Relaxed structures: Zr2IrP

In Zr2IrP, one Zr atom in 16 (next to 3 Ir and 4 P) was replaced by Ti or Nb. All runs used one cell of 32 atoms, in which the atoms and the lattice relaxed.

Zr2IrP (P-1), relaxed in r2SCAN:
{"group": "P-1", "cell": {"a": 3.819, "b": 5.321, "c": 7.595, "alpha": 70.49, "beta": 89.98, "gamma": 90.0}, "sites": [["Ir", "2i", 0.2501, 0.1341, 0.2087], ["P", "2i", 0.2499, 0.6244, 0.7042], ["Zr", "2i", 0.2501, 0.2074, 0.578], ["Zr", "2i", 0.2501, 0.7267, 0.0662]]}

Zr2IrP (P-1), relaxed in PBEsol:
{"group": "P-1", "cell": {"a": 3.787, "b": 5.293, "c": 7.505, "alpha": 70.05, "beta": 90.0, "gamma": 89.99}, "sites": [["Ir", "2i", 0.2501, 0.1368, 0.2075], ["P", "2i", 0.2499, 0.6267, 0.7045], ["Zr", "2i", 0.25, 0.7249, 0.0688], ["Zr", "2i", 0.2501, 0.2121, 0.5759]]}

Zr2IrP (P-1), relaxed in HSE12s:
{"group": "P-1", "cell": {"a": 3.802, "b": 5.286, "c": 7.563, "alpha": 70.75, "beta": 89.98, "gamma": 89.99}, "sites": [["Ir", "2i", 0.2501, 0.1352, 0.2108], ["P", "2i", 0.25, 0.6253, 0.7059], ["Zr", "2i", 0.25, 0.2064, 0.579], ["Zr", "2i", 0.2501, 0.7278, 0.0661]]}

Zr2IrP (P-1), relaxed in HSE06:
{"group": "P-1", "cell": {"a": 3.807, "b": 5.29, "c": 7.572, "alpha": 70.79, "beta": 89.99, "gamma": 90.0}, "sites": [["Ir", "2i", 0.25, 0.1345, 0.2108], ["P", "2i", 0.25, 0.6246, 0.7059], ["Zr", "2i", 0.25, 0.2061, 0.579], ["Zr", "2i", 0.2501, 0.7277, 0.0661]]}

Ti substituting for Zr (next to 3 Ir and 4 P) in Zr2IrP (P-1), 1 in 16, relaxed in r2SCAN:
32
Lattice="2.5122 -3.8097 -7.144 -2.7904 3.8077 -7.1402 5.3024 7.6172 -0.0015" pbc="T T T"
Ir 3.775 4.752 -12.795
P 2.222 2.856 -12.146
Ti -0.268 2.856 -11.303
Zr 5.066 6.652 -11.271
Zr 2.468 0.956 -10.161
Zr 2.466 4.757 -10.16
P -0.058 0.975 -9.292
P -0.059 4.732 -9.294
P 5.25 4.755 -9.243
Ir -1.533 2.854 -8.65
Ir 3.735 2.856 -8.631
Ir 3.751 6.67 -8.638
Zr 1.228 -0.953 -7.619
Zr 1.225 2.849 -7.605
Zr 6.537 2.861 -7.61
Zr 1.226 6.664 -7.619
Zr 3.796 0.935 -6.663
Zr -1.505 4.773 -6.662
Zr 3.796 4.765 -6.663
Zr 3.797 8.567 -6.664
Ir 1.31 0.917 -5.611
Ir 1.26 4.767 -5.65
Ir 6.616 4.796 -5.614
P -0.212 2.838 -5.037
P 5.092 2.873 -5.04
P 5.084 6.664 -5.037
Zr 2.556 2.867 -4.127
Zr 2.56 6.664 -4.122
Zr -0.033 0.93 -3.022
Zr 5.268 4.78 -3.024
P 2.737 4.766 -2.102
Ir 1.233 2.849 -1.499

Ti substituting for Zr (next to 3 Ir and 4 P) in Zr2IrP (P-1), 1 in 16, relaxed in PBEsol:
32
Lattice="2.5248 -3.775 -7.0473 -2.7546 3.7743 -7.0268 5.2779 7.5484 -0.0197" pbc="T T T"
Ir 3.79 4.704 -12.631
P 2.265 2.83 -11.977
Ti -0.191 2.83 -11.101
Zr 5.099 6.592 -11.114
Zr 2.47 0.947 -10.036
Zr 2.467 4.715 -10.036
P -0.041 0.973 -9.163
P -0.041 4.685 -9.163
P 5.242 4.715 -9.128
Ir -1.494 2.83 -8.506
Ir 3.759 2.83 -8.506
Ir 3.775 6.613 -8.519
Zr 1.241 -0.939 -7.533
Zr 1.242 2.822 -7.515
Zr 6.527 2.839 -7.537
Zr 1.241 6.599 -7.536
Zr 3.802 0.926 -6.555
Zr 3.806 4.725 -6.562
Zr 3.804 8.489 -6.564
Zr -1.477 4.731 -6.538
Ir 1.266 4.728 -5.582
Ir 6.591 4.755 -5.563
Ir 1.311 0.909 -5.542
P -0.181 2.815 -4.965
P 5.1 2.846 -4.985
P 5.089 6.605 -4.977
Zr 2.578 2.842 -4.064
Zr 2.579 6.605 -4.054
Zr -0.045 0.927 -2.99
Zr 5.232 4.734 -3.01
P 2.718 4.722 -2.079
Ir 1.245 2.821 -1.473

Ti substituting for Zr (next to 3 Ir and 4 P) in Zr2IrP (P-1), 1 in 16, relaxed in HSE06:
32
Lattice="2.4841 -3.7979 -7.1333 -2.7889 3.7975 -7.1409 5.2731 7.5955 0.008" pbc="T T T"
Ir 3.72 4.743 -12.762
P 2.196 2.85 -12.146
Ti -0.302 2.849 -11.313
Zr 5.013 6.633 -11.257
Zr 2.44 0.957 -10.141
Zr 2.438 4.745 -10.142
P -0.079 0.969 -9.267
P -0.079 4.723 -9.274
P 5.196 4.743 -9.213
Ir -1.532 2.846 -8.671
Ir 3.701 2.85 -8.631
Ir 3.72 6.652 -8.639
Zr 1.214 -0.952 -7.608
Zr 1.209 2.844 -7.593
Zr 6.489 2.852 -7.6
Zr 1.21 6.647 -7.608
Zr 3.758 0.933 -6.656
Zr -1.512 4.757 -6.666
Zr 3.758 8.545 -6.653
Zr 3.755 4.754 -6.65
Ir 1.286 0.911 -5.584
Ir 1.231 4.754 -5.625
Ir 6.564 4.783 -5.578
P -0.213 2.828 -5.046
P 5.06 2.868 -5.04
P 5.044 6.644 -5.037
Zr 2.53 2.861 -4.126
Zr 2.534 6.647 -4.117
Zr -0.036 0.926 -3.014
Zr 5.236 4.766 -3.006
P 2.712 4.753 -2.084
Ir 1.232 2.841 -1.511

Nb substituting for Zr (next to 3 Ir and 4 P) in Zr2IrP (P-1), 1 in 16, relaxed in r2SCAN:
32
Lattice="2.5217 -3.8059 -7.1492 -2.7846 3.8047 -7.1401 5.3053 7.61 -0.0078" pbc="T T T"
Ir 3.798 4.745 -12.799
P 2.253 2.853 -12.178
Nb -0.174 2.858 -11.253
Zr 5.081 6.655 -11.279
Zr 2.458 0.979 -10.184
Zr 2.453 4.725 -10.185
P -0.056 0.979 -9.293
P -0.06 4.729 -9.286
P 5.261 4.759 -9.266
Ir -1.543 2.853 -8.623
Ir 3.768 2.853 -8.641
Ir 3.759 6.661 -8.649
Zr 1.229 -0.944 -7.637
Zr 1.237 2.846 -7.625
Zr 6.546 2.861 -7.605
Zr 1.231 6.65 -7.625
Zr 3.8 0.934 -6.657
Zr -1.506 4.773 -6.654
Zr 3.81 4.756 -6.678
Zr 3.809 8.56 -6.685
Ir 1.274 4.76 -5.657
Ir 1.293 0.926 -5.632
Ir 6.603 4.786 -5.633
P -0.204 2.84 -5.038
P 5.104 2.866 -5.046
P 5.099 6.658 -5.03
Zr 2.563 2.856 -4.128
Zr 2.56 6.654 -4.131
Zr -0.02 0.936 -3.021
Zr 5.28 4.771 -3.029
P 2.738 4.752 -2.109
Ir 1.235 2.851 -1.497

Nb substituting for Zr (next to 3 Ir and 4 P) in Zr2IrP (P-1), 1 in 16, relaxed in PBEsol:
32
Lattice="2.5269 -3.7748 -7.0559 -2.7517 3.7736 -7.0333 5.2777 7.5478 -0.0214" pbc="T T T"
Ir 3.795 4.702 -12.643
P 2.281 2.829 -12.009
Nb -0.13 2.833 -11.073
Zr 5.102 6.595 -11.126
Zr 2.46 0.966 -10.057
Zr 2.455 4.693 -10.059
P -0.044 0.97 -9.167
P -0.046 4.691 -9.16
P 5.245 4.717 -9.148
Ir -1.496 2.83 -8.489
Ir 3.777 2.83 -8.518
Ir 3.774 6.608 -8.532
Zr 1.237 -0.935 -7.55
Zr 1.246 2.823 -7.537
Zr 6.531 2.837 -7.537
Zr 1.241 6.594 -7.544
Zr 3.8 0.926 -6.559
Zr 3.81 4.72 -6.575
Zr 3.807 8.488 -6.58
Zr -1.48 4.734 -6.539
Ir 1.293 0.919 -5.562
Ir 1.267 4.726 -5.589
Ir 6.575 4.747 -5.58
P -0.177 2.816 -4.969
P 5.104 2.843 -4.991
P 5.101 6.604 -4.976
Zr 2.579 2.838 -4.068
Zr 2.581 6.601 -4.065
Zr -0.037 0.928 -2.992
Zr 5.236 4.732 -3.014
P 2.716 4.716 -2.085
Ir 1.243 2.825 -1.476

Nb substituting for Zr (next to 3 Ir and 4 P) in Zr2IrP (P-1), 1 in 16, relaxed in HSE12s:
32
Lattice="2.4984 -3.7891 -7.1234 -2.7731 3.7886 -7.1198 5.2711 7.5774 -0.0032" pbc="T T T"
Ir 3.754 4.725 -12.739
P 2.237 2.84 -12.148
Nb -0.18 2.849 -11.224
Zr 5.035 6.631 -11.244
Zr 2.43 0.98 -10.146
Zr 2.424 4.698 -10.147
P -0.074 0.978 -9.256
P -0.078 4.708 -9.248
P 5.21 4.743 -9.222
Ir -1.538 2.842 -8.606
Ir 3.756 2.842 -8.623
Ir 3.741 6.634 -8.63
Zr 1.221 -0.938 -7.614
Zr 1.229 2.835 -7.605
Zr 6.499 2.848 -7.57
Zr 1.22 6.62 -7.597
Zr 3.775 4.736 -6.654
Zr 3.774 8.524 -6.664
Zr 3.763 0.93 -6.627
Zr -1.508 4.754 -6.631
Ir 1.262 0.924 -5.602
Ir 1.252 4.74 -5.625
Ir 6.537 4.763 -5.597
P -0.198 2.831 -5.033
P 5.074 2.852 -5.032
P 5.072 6.63 -5.014
Zr 2.538 2.84 -4.118
Zr 2.532 6.625 -4.123
Zr -0.017 0.934 -3.002
Zr 5.251 4.75 -3.005
P 2.709 4.727 -2.091
Ir 1.239 2.838 -1.502

Nb substituting for Zr (next to 3 Ir and 4 P) in Zr2IrP (P-1), 1 in 16, relaxed in HSE06:
32
Lattice="2.4985 -3.7941 -7.1322 -2.7778 3.7937 -7.1302 5.2759 7.5875 -0.0016" pbc="T T T"
Ir 3.759 4.731 -12.752
P 2.232 2.844 -12.165
Zr 5.035 6.642 -11.258
Nb -0.183 2.854 -11.238
Zr 2.43 0.983 -10.16
Zr 2.423 4.703 -10.161
P -0.073 0.981 -9.269
P -0.078 4.713 -9.26
P 5.217 4.75 -9.234
Ir -1.549 2.846 -8.616
Ir 3.757 2.845 -8.635
Ir 3.738 6.642 -8.642
Zr 1.219 -0.938 -7.624
Zr 1.227 2.839 -7.617
Zr 6.502 2.851 -7.576
Zr 1.219 6.628 -7.607
Zr 3.777 4.742 -6.663
Zr 3.776 8.536 -6.674
Zr 3.765 0.932 -6.634
Zr -1.511 4.761 -6.64
Ir 1.263 0.926 -5.611
Ir 1.257 4.745 -5.632
Ir 6.543 4.768 -5.602
P -0.204 2.835 -5.039
P 5.072 2.855 -5.036
P 5.07 6.639 -5.018
Zr 2.537 2.842 -4.123
Zr 2.53 6.634 -4.129
Zr -0.015 0.936 -3.006
Zr 5.258 4.756 -3.007
P 2.715 4.732 -2.093
Ir 1.236 2.843 -1.504
